Relaxed crystal structures

Ag2Ga2Se3S (C2), relaxed in r2SCAN:
{"group": "C2", "cell": {"a": 12.29, "b": 6.011, "c": 5.883, "beta": 118.43}, "sites": [["Ag", "4c", 0.1139, 0, 0.8276], ["Ga", "4c", 0.1246, 0.4961, 0.3764], ["Se", "2a", 0, 0.7206, 0], ["Se", "4c", 0.2429, 0.2359, 0.2699], ["S", "2b", 0, 0.3002, 0.5]]}
